Relaxed surfaces of LiMoVN3 (P63mc)

Miller indices refer to the conventional cell with roughly a = 2.8 Å, c = 15.9 Å. A slab's termination, or an adsorbate's site, needn't be the most stable one. Unless it was free, the lattice is the bulk crystal's, which may come from another functional.

A (0001) slab (4 Li, 4 Mo, 12 N and 4 V atoms, net moment 0.2 μB), relaxed in r2SCAN with the first 10 atoms held:
24
Lattice="2.8356 0 0 0 4.9115 0 0 0 30.3496" pbc="T T F"
V 1.418 0.819 12.663
V 0 3.274 12.663
N 0 1.637 13.708
N 1.418 4.093 13.708
Li 0 0 15.175
Li 1.418 2.456 15.175
N 1.418 0.819 16.529
N 0 3.274 16.529
Mo 0 1.637 17.767
Mo 1.418 4.093 17.767
Li 0 0.008 7.622
N 1.418 4.103 8.629
N 0 1.625 8.677
Mo 1.418 0.828 9.907
Mo 0 3.263 9.862
N 1.418 4.083 11.245
N 0 1.647 11.263
N 1.418 0.809 19.118
N 0 3.283 19.144
V 0 1.621 20.536
V 1.418 4.126 20.55
N 1.418 0.859 21.571
N 0 3.271 21.623
Li 1.418 2.477 22.642

A (0001) slab (2 Li, 2 Mo, 6 N and 2 V atoms, net moment 0.4 μB), relaxed in r2SCAN with the first 4 atoms held:
12
Lattice="2.8356 0 0 -1.4178 2.4557 0 0 0 28.883" pbc="T T F"
V 1.418 0.819 12.663
N 0 1.637 13.708
Li 0 0 15.175
N 1.418 0.819 16.529
Li 0 0 7.564
N 0 1.637 8.574
Mo 1.418 0.819 9.859
N 0 1.637 11.189
Mo 0 1.637 17.765
N 1.418 0.819 19.124
V 0 1.637 20.584
N 1.418 0.819 21.518

A (0001) slab (6 Li, 6 Mo, 18 N and 6 V atoms, net moment 0.4 μB), relaxed in r2SCAN with the first 15 atoms held:
36
Lattice="4.9115 0 0 2.4557 4.2535 0 0 0 30.3496" pbc="T T F"
V 3.274 0 12.663
V 0.819 1.418 12.663
V 3.274 2.836 12.663
N 1.637 0 13.708
N 4.093 1.418 13.708
N 1.637 2.836 13.708
Li 0 0 15.175
Li 2.456 1.418 15.175
Li 4.911 2.836 15.175
N 3.274 0 16.529
N 0.819 1.418 16.529
N 3.274 2.836 16.529
Mo 1.637 0 17.767
Mo 4.093 1.418 17.767
Mo 1.637 2.836 17.767
Li 0 0 7.632
Li 2.456 1.418 7.632
N 1.634 0.005 8.623
N 4.09 1.413 8.623
N 1.643 2.836 8.623
Mo 5.726 1.425 9.88
Mo 3.283 2.836 9.88
Mo 5.726 4.246 9.88
N 1.635 0.003 11.236
N 4.091 1.415 11.236
N 1.641 2.836 11.236
N 3.278 0.007 19.125
N 0.823 1.411 19.125
N 3.266 2.836 19.125
V 1.614 0.039 20.563
V 4.07 1.378 20.563
V 1.683 2.836 20.563
N 5.713 1.448 21.57
N 3.309 2.836 21.57
N 5.713 4.224 21.57
Li 4.911 2.836 22.7
